Relaxed structures from a DFT study of In on Al's site near the interface of amorphous Al2O3 on amorphous InGaZnO4

They can include metastable forms and reference structures, such as a clean host or a free molecule. Learned potentials proposed many of the starting structures, and made any amorphous part.

A periodic cell (Al51Ga20In21O158Zn20, charge +2), relaxed in r2SCAN:
270
Lattice="11 0 0 0 11 0 0 0 25.6374" pbc="T T T"
O 7.557 9.468 0.23
O 0.262 9.893 0.212
Ga 8.286 3.729 0.273
In 2.562 3.961 0.488
Zn 6.926 0.236 0.708
Zn 3.522 0.552 0.69
O 5.695 7.17 0.67
Ga 5.677 5.284 1.077
O 8.955 5.306 1.069
In 10.935 6.13 1.148
In 3.565 7.513 1.094
O 1.377 7.708 1.136
In 9.399 9.088 1.05
O 5.81 3.225 1.17
O 3.825 5.383 1.339
O 3.055 2.213 1.648
O 9.086 2.701 1.614
Zn 0.006 2.882 1.626
O 3.323 9.822 1.608
O 0.368 0.951 1.719
Zn 1.443 9.646 1.822
O 0.911 4.487 2.173
O 5.812 0.305 2.381
O 9.627 7.532 2.526
O 8.758 10.613 2.457
Ga 5.776 2.139 2.581
O 6.391 5.56 2.866
Zn 8.43 5.818 2.918
Ga 10.336 0.308 3.083
O 4.295 7.713 3.098
Ga 2.834 2.055 3.447
Zn 8.848 2.895 3.512
O 0.375 9.738 3.481
In 4.248 9.907 3.499
O 1.052 6.74 3.728
O 7.138 2.143 3.835
O 4.585 2.728 3.901
Zn 4.966 4.734 3.959
Ga 1.326 4.901 3.967
Ga 10.716 7.989 3.958
In 7.348 10.949 4.138
O 2.9 0.406 4.2
O 9.358 4.584 4.23
O 1.606 3.045 4.336
Zn 2.871 7.149 4.292
In 6.035 7.357 4.284
O 10.084 1.491 4.476
O 5.994 9.422 4.497
O 3.195 5.218 4.579
O 7.924 6.944 5.009
Zn 1.562 10.221 5.022
O 2.94 8.882 5.111
Ga 5.734 2.478 5.495
O 8.748 10.107 5.478
Zn 0.129 2.963 5.624
O 6.167 4.303 5.552
O 10.637 8.167 5.759
O 0.845 4.944 5.923
In 8.321 5.05 5.942
O 6.608 0.956 5.959
O 5.029 6.871 6.111
In 2.796 4.123 6.407
In 9.739 0.585 6.49
O 4.166 2.422 6.598
In 8.656 8.294 6.59
Zn 0.305 6.6 6.725
O 0.791 10.805 6.711
In 3.898 8.392 6.905
Zn 2.762 0.982 7.041
O 9.732 2.68 7.018
O 1.52 2.547 7.123
Zn 5.667 5.431 7.309
O 4.129 10.496 7.302
O 9.413 6.357 7.377
O 1.745 7.767 7.576
In 6.356 10.905 7.692
O 7.466 4.492 7.773
O 7.02 8.883 7.774
Ga 0.793 9.361 7.88
O 4.01 4.581 8.088
O 8.434 0.491 8.181
In 8.095 2.625 8.532
Ga 4.412 2.75 8.545
O 10.097 9.126 8.604
O 6.09 1.974 8.66
In 0.234 3.076 8.691
Zn 8.525 5.606 9.009
O 4.195 8.417 9.009
O 3.293 1.26 9.136
O 5.952 6.156 9.177
Ga 3.874 10.32 9.221
O 1.949 9.839 9.333
Zn 2.293 7.739 9.529
O 10.92 1.221 9.593
O 9.491 3.92 9.621
In 6.314 8.207 9.613
O 5.681 10.531 9.79
O 1.643 3.897 9.96
In 9.319 0.048 10.057
Zn 1.608 0.563 10.113
Ga 9.979 8 10.115
Ga 4.671 5.311 10.18
O 8.35 7.11 10.225
O 0.524 7.066 10.303
O 4.533 3.44 10.391
Zn 6.111 1.389 10.591
O 8.083 1.686 10.618
O 3.207 6.459 10.67
Ga 2.853 2.997 11.1
O 9.732 9.454 11.314
In 1.308 5.465 11.389
In 9.312 3.089 11.649
O 2.149 1.435 11.716
O 5.966 8.436 11.697
O 3.481 9.4 11.815
O 5.399 5.899 11.917
Ga 4.299 7.555 11.901
Zn 7.446 6.402 11.976
O 5.338 1.194 12.322
O 2.75 4.263 12.431
O 10.867 4.324 12.367
O 8.057 4.599 12.385
Zn 5.265 10.229 12.379
O 10.139 1.32 12.734
Ga 0.965 1.268 13.092
Ga 9.803 8.934 13.095
O 8.341 7.738 13.244
O 0.533 8.191 13.234
Ga 2.312 9.106 13.22
Zn 4.265 4.948 13.258
O 3.258 7.322 13.421
Ga 5.941 2.12 13.756
O 7.775 2.288 13.912
O 1.454 10.691 13.873
O 5.834 3.976 14.079
Al 0.152 4.082 14.08
Al 7.905 4.121 14.067
O 6.336 10.106 14.127
O 1.005 2.573 14.352
Ga 7.075 8.445 14.357
O 1.293 5.33 14.519
O 9.468 9.891 14.634
In 9.267 1.045 14.752
O 9.557 3.928 14.863
O 3.112 9.194 15.018
O 7.5 5.554 15.088
In 0.683 7.226 15.055
O 4.056 5.616 15.183
Al 3.783 7.489 15.207
O 5.656 7.478 15.209
O 5.335 1.452 15.403
Al 5.763 5.302 15.47
Al 1.943 10.379 15.604
Al 6.19 10.912 15.71
O 3.02 3.327 15.876
Al 2.465 5.026 15.99
Al 1.36 2.45 16.141
O 9.975 7.296 16.106
O 2.309 6.959 16.221
O 7.842 8.339 16.17
O 7.857 0.232 16.265
O 2.201 0.923 16.305
Al 8.414 6.467 16.349
Al 9.629 9.072 16.305
O 0.479 9.533 16.293
O 10.468 1.808 16.364
Al 4.531 2.693 16.47
O 0.603 4.116 16.564
Al 9.78 3.501 16.722
O 5.673 4.065 16.795
O 5.468 9.768 16.802
Al 6.181 8.049 17.023
O 7.993 2.762 17.227
O 8.911 5.027 17.293
O 6.835 6.337 17.426
O 4.304 7.664 17.459
Al 7.214 4.295 17.667
O 2.692 10.081 17.681
Al 7.877 1.119 17.803
O 2.605 5.125 17.829
Al 4.199 9.354 17.926
O 4.253 1.832 17.953
Al 0.966 9.521 18.028
O 1.491 2.424 18.137
Al 2.773 6.856 18.136
Al 2.599 0.963 18.172
O 10.046 9.076 18.361
Al 1.153 4.243 18.47
O 1.33 7.899 18.544
O 10.225 3.369 18.589
O 6.467 0.499 18.678
O 6.739 8.473 18.738
O 9.304 0.764 18.777
Al 10.867 1.723 18.802
O 0.817 0.091 18.861
O 0.094 5.65 18.88
Al 9.419 4.941 19.218
Al 7.209 6.776 19.209
Al 10.688 7.348 19.191
O 8.953 6.787 19.334
O 7.433 4.677 19.39
Al 5.087 1.466 19.502
Al 9.453 10.234 19.64
O 4.548 9.352 19.683
Al 6.379 9.933 19.822
O 3.295 0.823 19.917
O 3.42 6.743 19.861
O 1.846 4.174 20.262
O 5.921 6.359 20.361
O 0.433 1.805 20.538
O 5.93 2.769 20.467
O 7.989 10.14 20.541
Al 0.985 0.087 20.747
Al 4.804 7.727 20.719
Al 6.114 4.589 20.794
O 5.551 0.326 20.915
Al 2.92 5.429 20.915
O 0.092 7.415 20.943
O 2.092 9.68 20.863
O 9.725 4.66 20.959
Al 3.761 10.441 20.994
O 10.46 10.218 21.052
Al 1.311 2.975 21.449
O 6.182 8.742 21.474
O 4.324 4.555 21.608
Al 6.555 1.635 21.832
Al 0.023 5.706 21.804
Al 1.674 8.118 21.758
O 1.792 6.235 22.044
O 3.604 8.152 22.022
O 8.224 2.299 22.241
Al 7.563 9.583 22.167
O 7.149 4.822 22.308
Al 8.808 4.125 22.389
O 2.674 2.403 22.491
O 0.994 0.34 22.56
O 0.461 3.964 22.614
O 3.855 10.884 22.794
Al 4.105 3.359 22.911
Al 10.585 10.159 22.873
O 6.977 0.081 23.043
O 9.039 9.038 23.003
O 5.579 2.388 23.137
O 9.782 5.917 23.087
Al 2.449 0.813 23.319
O 0.732 8.749 23.257
Al 6.567 5.73 23.72
O 5 6.38 23.655
Al 4.144 7.865 23.651
Al 9.268 7.427 23.777
Al 5.337 10.798 23.78
Al 8.657 1.656 23.859
O 9.969 0.489 24.168
O 9.293 3.51 24.17
O 7.567 7.134 24.204
Al 0.082 3.917 24.305
O 5.356 9.086 24.259
O 4.029 3.469 24.681
O 2.82 8.027 24.773
O 2.128 0.531 24.983
Al 5.684 2.634 25.023
Al 1.034 8.358 25.012
O 6.686 4.58 25.099
O 7.49 1.94 25.195
O 0.978 5.136 25.192
O 10.246 7.639 25.245
Al 6.556 8.198 25.216
O 5.183 0.796 25.254
O 0.546 2.56 25.326
Al 0.411 0.729 25.483

A periodic cell (Al51Ga20In21O158Zn20, charge -1, net moment 1 μB), relaxed in r2SCAN:
270
Lattice="11 0 0 0 11 0 0 0 25.6374" pbc="T T T"
O 7.575 9.474 0.212
O 0.287 9.902 0.203
Ga 8.3 3.747 0.301
In 2.564 3.959 0.482
Zn 6.965 0.25 0.704
Zn 3.547 0.553 0.695
O 5.712 7.177 0.662
In 9.416 9.091 1.048
Ga 5.69 5.291 1.076
O 8.959 5.331 1.072
In 3.58 7.517 1.087
O 1.39 7.712 1.123
O 5.822 3.222 1.163
In 10.941 6.138 1.161
O 3.835 5.39 1.304
O 3.07 2.218 1.637
O 9.085 2.668 1.599
Zn 10.995 2.89 1.631
O 3.341 9.815 1.588
O 0.388 0.959 1.715
Zn 1.46 9.644 1.824
O 0.93 4.485 2.162
O 5.819 0.299 2.351
O 8.777 10.614 2.438
O 9.648 7.543 2.527
Ga 5.793 2.13 2.575
O 6.402 5.551 2.852
Zn 8.445 5.823 2.939
Ga 10.352 0.31 3.078
O 4.299 7.709 3.09
Ga 2.845 2.053 3.438
Zn 8.858 2.9 3.503
O 0.394 9.741 3.477
In 4.262 9.897 3.489
O 1.071 6.742 3.7
O 7.16 2.118 3.817
O 4.596 2.71 3.89
Zn 4.997 4.72 3.979
Ga 1.342 4.902 3.96
Ga 10.737 7.99 3.965
In 7.369 10.941 4.134
O 2.897 0.388 4.152
O 9.379 4.577 4.238
O 1.614 3.039 4.325
Zn 2.887 7.146 4.305
In 6.042 7.343 4.289
O 10.099 1.489 4.467
O 6.018 9.408 4.464
O 3.212 5.211 4.56
O 7.943 6.926 4.991
Zn 1.582 10.218 5.033
O 2.963 8.881 5.121
Ga 5.739 2.465 5.499
O 6.19 4.274 5.533
O 8.771 10.096 5.467
Zn 0.125 2.983 5.617
O 10.668 8.167 5.762
O 6.587 0.922 5.938
O 0.861 4.949 5.901
In 8.318 5.027 5.958
O 5.045 6.87 6.116
In 2.806 4.119 6.398
In 9.762 0.582 6.484
O 4.163 2.402 6.586
In 8.671 8.279 6.585
Zn 0.314 6.589 6.743
O 0.82 10.798 6.729
In 3.909 8.383 6.928
O 9.732 2.689 7.01
Zn 2.756 0.982 7.073
O 1.517 2.55 7.117
O 4.131 10.497 7.326
Zn 5.672 5.446 7.351
O 9.426 6.357 7.379
O 1.766 7.75 7.6
In 6.361 10.903 7.7
O 7.458 4.494 7.793
O 7.038 8.883 7.788
Ga 0.815 9.346 7.897
O 4.013 4.574 8.063
O 8.441 0.495 8.163
In 8.104 2.635 8.53
Ga 4.434 2.765 8.529
O 6.098 1.96 8.639
O 10.125 9.118 8.638
In 0.246 3.084 8.697
Zn 8.543 5.609 9.018
O 4.216 8.419 9.029
O 3.301 1.284 9.158
O 5.971 6.16 9.237
Ga 3.886 10.318 9.245
O 1.966 9.837 9.353
O 10.911 1.235 9.62
O 9.507 3.917 9.63
Zn 2.322 7.715 9.558
In 6.336 8.208 9.639
O 5.685 10.541 9.823
In 9.315 0.021 10.032
O 1.677 3.883 9.96
Zn 1.597 0.559 10.116
Ga 10.015 7.982 10.15
Ga 4.737 5.312 10.276
O 8.377 7.107 10.258
O 4.59 3.436 10.381
O 0.559 7.042 10.352
Zn 6.119 1.407 10.593
O 8.091 1.678 10.618
O 3.252 6.456 10.716
Ga 2.899 2.963 11.075
O 9.763 9.455 11.333
In 1.364 5.427 11.432
In 9.335 3.069 11.643
O 2.166 1.414 11.718
O 5.992 8.451 11.739
O 3.501 9.403 11.844
Ga 4.331 7.559 11.946
O 5.431 5.908 11.998
Zn 7.478 6.386 11.992
O 5.354 1.209 12.341
O 2.796 4.196 12.418
O 10.891 4.28 12.368
O 8.079 4.576 12.403
Zn 5.29 10.246 12.366
O 10.154 1.311 12.767
Ga 0.988 1.276 13.1
Ga 9.817 8.952 13.111
Ga 2.334 9.107 13.248
Zn 4.243 4.936 13.304
O 8.367 7.736 13.269
O 0.549 8.217 13.253
O 3.275 7.335 13.457
Ga 5.955 2.119 13.782
O 1.479 10.7 13.892
O 7.788 2.28 13.959
O 5.843 3.965 14.109
Al 0.189 4.076 14.085
Al 7.931 4.111 14.085
O 6.354 10.114 14.143
Ga 7.075 8.442 14.35
O 1.016 2.559 14.377
O 1.331 5.343 14.442
O 9.482 9.902 14.654
In 9.308 1.059 14.787
O 9.587 3.93 14.877
In 0.677 7.183 15.03
O 7.509 5.549 15.097
O 3.121 9.195 15.06
O 4.061 5.615 15.224
Al 3.779 7.482 15.248
O 5.664 7.484 15.219
O 5.349 1.446 15.431
Al 5.769 5.286 15.483
Al 1.946 10.383 15.62
Al 6.213 10.91 15.727
O 3.036 3.321 15.883
Al 2.424 5.011 15.997
O 9.982 7.299 16.102
Al 1.372 2.451 16.166
O 2.283 6.944 16.233
O 7.851 8.339 16.177
O 7.877 0.223 16.289
O 2.219 0.92 16.325
Al 9.645 9.073 16.315
O 0.483 9.552 16.314
O 10.491 1.806 16.413
Al 8.422 6.47 16.355
Al 4.538 2.692 16.489
O 0.65 4.136 16.559
Al 9.834 3.517 16.735
O 5.688 4.056 16.816
O 5.476 9.767 16.813
Al 6.19 8.046 17.021
O 8.007 2.755 17.236
O 8.92 5.025 17.288
O 6.838 6.333 17.426
O 4.294 7.662 17.443
Al 7.237 4.284 17.672
O 2.698 10.084 17.712
Al 7.891 1.119 17.819
O 2.635 5.114 17.842
Al 4.201 9.347 17.925
O 4.261 1.832 17.976
Al 0.968 9.522 18.045
Al 2.766 6.844 18.144
Al 2.605 0.963 18.192
O 1.508 2.421 18.152
O 10.051 9.083 18.371
Al 1.162 4.251 18.463
O 10.234 3.375 18.594
O 1.339 7.904 18.558
O 6.475 0.492 18.684
O 6.736 8.463 18.739
O 9.307 0.772 18.805
Al 10.875 1.731 18.796
O 0.815 0.091 18.876
O 0.107 5.656 18.858
Al 9.453 4.949 19.218
Al 7.222 6.766 19.206
Al 10.706 7.335 19.222
O 8.958 6.786 19.32
O 7.441 4.673 19.392
Al 5.095 1.451 19.519
O 4.555 9.344 19.681
Al 9.468 10.238 19.651
Al 6.385 9.923 19.825
O 3.306 0.805 19.937
O 3.428 6.747 19.87
O 1.856 4.182 20.27
O 5.934 6.354 20.36
O 0.439 1.814 20.543
O 5.953 2.756 20.471
O 7.997 10.127 20.537
Al 4.814 7.718 20.716
Al 0.982 0.1 20.758
Al 6.128 4.584 20.792
O 5.565 0.313 20.922
Al 2.923 5.437 20.933
O 2.072 9.677 20.864
O 9.749 4.676 20.959
O 0.082 7.43 20.959
Al 3.751 10.401 21.008
O 10.45 10.256 21.075
Al 1.313 2.988 21.446
O 6.198 8.731 21.47
O 4.343 4.548 21.596
Al 1.654 8.096 21.745
Al 6.578 1.628 21.838
Al 0.048 5.74 21.793
O 3.622 8.2 22.007
O 1.826 6.231 22.086
O 8.245 2.307 22.248
Al 7.574 9.578 22.165
O 7.167 4.825 22.307
Al 8.842 4.156 22.389
O 2.684 2.412 22.486
O 1.009 0.346 22.572
O 0.463 3.96 22.621
O 3.861 10.891 22.797
Al 4.119 3.362 22.902
Al 10.598 10.165 22.882
O 6.981 0.074 23.033
O 9.047 9.043 23.011
O 5.592 2.39 23.13
O 9.8 5.912 23.098
Al 2.463 0.828 23.32
O 0.74 8.755 23.261
O 5.013 6.391 23.622
Al 4.151 7.87 23.634
Al 6.573 5.734 23.713
Al 9.285 7.427 23.775
Al 5.347 10.799 23.776
Al 8.693 1.694 23.871
O 9.986 0.505 24.177
O 9.306 3.522 24.181
O 7.579 7.138 24.192
Al 0.092 3.94 24.309
O 5.367 9.088 24.251
O 4.041 3.472 24.671
O 2.836 8.033 24.763
O 2.15 0.554 24.985
Al 5.7 2.638 25.018
Al 1.049 8.361 25.007
O 6.694 4.585 25.093
O 5.194 0.802 25.241
O 7.498 1.942 25.181
O 0.986 5.155 25.195
O 10.258 7.648 25.243
Al 6.57 8.203 25.209
O 0.562 2.577 25.325
Al 0.433 0.742 25.488

A periodic cell (Al51Ga20In21O158Zn20), relaxed in r2SCAN:
270
Lattice="11 0 0 0 11 0 0 0 25.6374" pbc="T T T"
O 7.57 9.483 0.221
O 0.273 9.908 0.23
Ga 8.303 3.76 0.32
In 2.57 3.956 0.502
Zn 6.945 0.256 0.684
Zn 3.541 0.55 0.686
O 5.716 7.194 0.689
In 9.409 9.09 1.046
Ga 5.689 5.303 1.085
O 8.971 5.334 1.109
In 3.58 7.521 1.083
O 1.39 7.72 1.135
O 5.821 3.228 1.177
In 10.951 6.143 1.176
O 3.834 5.394 1.323
O 9.086 2.666 1.611
Zn 10.994 2.887 1.641
O 3.339 9.822 1.602
O 0.397 0.959 1.736
O 3.064 2.205 1.652
Zn 1.459 9.649 1.834
O 0.933 4.47 2.183
O 5.824 0.292 2.356
O 9.644 7.554 2.533
O 8.788 10.605 2.456
Ga 5.796 2.123 2.577
O 6.391 5.55 2.872
Zn 8.446 5.83 2.962
Ga 10.359 0.304 3.09
O 4.289 7.705 3.092
Ga 2.837 2.031 3.451
Zn 8.858 2.892 3.509
O 0.401 9.738 3.496
In 4.258 9.886 3.5
O 1.046 6.717 3.704
O 7.163 2.107 3.821
O 4.592 2.692 3.893
Zn 4.984 4.703 3.978
Ga 1.332 4.877 3.978
Ga 10.735 7.99 3.968
In 7.367 10.925 4.116
O 2.898 0.371 4.181
O 9.372 4.562 4.258
Zn 2.867 7.122 4.271
In 6.029 7.329 4.285
O 1.624 3.016 4.372
O 10.108 1.481 4.484
O 6.018 9.392 4.462
O 3.202 5.193 4.57
O 7.934 6.909 4.976
O 2.942 8.839 5.122
Zn 1.583 10.193 5.054
Ga 5.718 2.44 5.498
O 6.174 4.248 5.54
O 8.767 10.08 5.461
Zn 0.131 2.977 5.673
O 10.662 8.152 5.766
O 6.567 0.896 5.918
O 0.858 4.933 5.915
In 8.295 5.014 5.958
O 5.044 6.831 6.11
In 2.799 4.085 6.403
In 9.767 0.564 6.468
O 4.144 2.366 6.586
In 8.671 8.255 6.575
Zn 0.294 6.568 6.747
O 0.816 10.766 6.75
In 3.87 8.311 6.925
O 9.742 2.649 7.04
Zn 2.743 0.949 7.086
O 1.508 2.553 7.192
O 4.117 10.421 7.294
Zn 5.664 5.405 7.352
O 9.406 6.329 7.36
O 1.734 7.709 7.622
In 6.34 10.842 7.648
O 7.462 4.468 7.791
O 7.035 8.831 7.754
Ga 0.804 9.314 7.93
O 8.424 0.456 8.116
O 4.006 4.532 8.068
In 8.092 2.602 8.508
Ga 4.419 2.718 8.542
O 6.09 1.917 8.627
O 10.123 9.075 8.673
In 0.248 3.075 8.797
Zn 8.554 5.6 9.026
O 4.192 8.335 9.014
O 3.323 1.196 9.106
O 5.963 6.112 9.23
Ga 3.883 10.23 9.216
O 1.963 9.783 9.375
O 10.943 1.181 9.615
Zn 2.271 7.632 9.59
In 6.33 8.16 9.613
O 9.462 3.883 9.652
O 5.704 10.441 9.741
In 9.335 10.952 9.936
O 1.675 3.915 10.048
Zn 1.653 0.545 10.099
Ga 4.703 5.28 10.257
O 8.367 7.108 10.251
Ga 10.012 7.992 10.279
O 4.564 3.404 10.381
O 0.497 6.939 10.388
Zn 6.114 1.268 10.537
O 8.083 1.59 10.567
O 3.225 6.4 10.742
Ga 2.913 2.999 11.161
O 9.748 9.52 11.347
In 1.347 5.385 11.589
O 2.259 1.382 11.694
In 9.151 2.985 11.668
O 6.016 8.358 11.715
O 3.536 9.33 11.856
O 5.423 5.827 11.979
Zn 7.384 6.39 11.976
Ga 4.338 7.482 11.964
O 5.382 1.078 12.277
O 0.026 3.316 12.372
Zn 5.301 10.132 12.407
O 8.265 4.69 12.472
O 2.83 4.17 12.562
O 10.162 0.811 12.856
Ga 0.916 1.515 12.916
O 0.562 8.412 13.01
Ga 10.524 9.973 13.072
O 8.345 7.537 13.309
Ga 2.358 9.001 13.261
Zn 4.38 4.842 13.405
O 0.517 5.557 13.521
O 3.286 7.273 13.469
Ga 6.029 2.021 13.672
O 7.896 2.204 13.732
O 1.364 10.706 13.764
In 10.289 7.071 13.928
O 5.964 3.831 13.997
Al 7.83 4.098 14.087
O 6.395 10.072 14.147
Al 0.136 3.949 14.155
O 1.034 2.446 14.428
Ga 7.21 8.452 14.388
O 9.509 9.845 14.662
In 9.301 1.069 14.9
O 9.489 3.792 14.896
O 3.096 9.227 15.035
O 7.519 5.552 15.142
O 4.143 5.612 15.266
Al 3.65 7.462 15.271
O 5.692 7.528 15.282
O 5.393 1.451 15.358
Al 1.899 10.44 15.503
Al 6.2 10.912 15.703
Al 5.831 5.625 15.783
O 3.11 3.369 15.868
O 10.043 7.234 15.97
Al 1.484 2.488 16.136
O 0.723 4.247 16.074
Al 2.493 5.044 16.148
O 2.239 6.823 16.199
O 7.92 8.354 16.231
O 7.843 0.281 16.275
O 2.291 0.93 16.283
Al 9.815 9.012 16.286
O 0.497 9.711 16.338
Al 4.631 2.727 16.422
Al 8.457 6.502 16.393
O 10.546 1.846 16.52
Al 9.854 3.553 16.711
O 5.749 4.092 16.808
O 5.486 9.813 16.838
Al 6.219 8.139 17.026
O 8.063 2.751 17.281
O 8.931 5.043 17.3
O 6.782 6.362 17.392
O 4.271 7.69 17.443
Al 7.27 4.249 17.694
Al 7.891 1.112 17.836
O 2.749 10.156 17.776
O 4.337 1.876 17.924
O 2.612 5.081 17.945
Al 4.208 9.361 17.947
Al 1.035 9.588 18.025
Al 2.676 1.012 18.144
O 1.569 2.513 18.067
Al 2.717 6.865 18.087
O 10.092 9.087 18.363
O 10.367 3.469 18.527
O 1.367 7.968 18.555
O 6.492 0.502 18.706
Al 10.898 1.743 18.66
Al 1.204 4.257 18.675
O 0.838 0.151 18.849
O 9.323 0.789 18.793
O 6.731 8.477 18.752
O 0.155 5.708 18.881
Al 9.487 5.016 19.196
Al 7.215 6.778 19.209
O 8.967 6.827 19.24
Al 10.738 7.404 19.205
O 7.45 4.733 19.387
Al 5.126 1.501 19.502
Al 9.485 10.249 19.633
O 4.567 9.381 19.704
Al 6.39 9.945 19.847
O 3.349 0.897 19.907
O 3.415 6.77 19.865
O 1.87 4.196 20.373
O 5.934 6.387 20.375
O 0.455 1.879 20.461
O 5.982 2.801 20.469
O 8.016 10.131 20.533
Al 0.976 0.164 20.723
Al 4.798 7.751 20.712
Al 6.135 4.622 20.814
O 5.578 0.362 20.93
O 9.755 4.723 20.933
O 2.095 9.757 20.878
Al 2.938 5.49 20.976
O 0.086 7.484 20.953
Al 3.767 10.495 20.983
O 10.466 10.29 21.058
Al 1.282 2.973 21.503
O 6.195 8.766 21.486
O 4.356 4.585 21.626
Al 1.666 8.15 21.743
Al 6.593 1.669 21.844
Al 0.041 5.792 21.782
O 3.605 8.184 22.019
O 1.802 6.261 22.108
Al 7.585 9.604 22.167
O 8.265 2.34 22.263
O 7.189 4.852 22.319
Al 8.881 4.194 22.396
O 0.985 0.445 22.544
O 2.679 2.446 22.528
O 0.384 3.946 22.638
O 3.861 10.922 22.789
Al 4.123 3.389 22.922
Al 10.605 10.21 22.866
O 6.991 0.1 23.04
O 9.06 9.07 23.01
O 5.602 2.422 23.139
O 9.786 5.943 23.08
Al 2.455 0.841 23.322
O 0.76 8.822 23.265
Al 4.147 7.882 23.642
Al 6.586 5.75 23.73
O 5.025 6.411 23.666
Al 9.282 7.454 23.775
Al 5.348 10.816 23.764
Al 8.695 1.716 23.886
O 9.989 0.524 24.19
O 9.3 3.546 24.225
O 7.584 7.159 24.208
Al 0.089 3.933 24.339
O 5.356 9.108 24.261
O 4.049 3.487 24.693
O 2.831 8.043 24.773
O 2.137 0.529 24.981
Al 5.702 2.649 25.028
Al 1.046 8.383 25.009
O 6.702 4.606 25.12
O 5.188 0.812 25.239
O 7.493 1.951 25.195
O 0.989 5.15 25.215
O 10.268 7.654 25.238
Al 6.558 8.215 25.214
O 0.576 2.574 25.347
Al 0.427 0.741 25.502
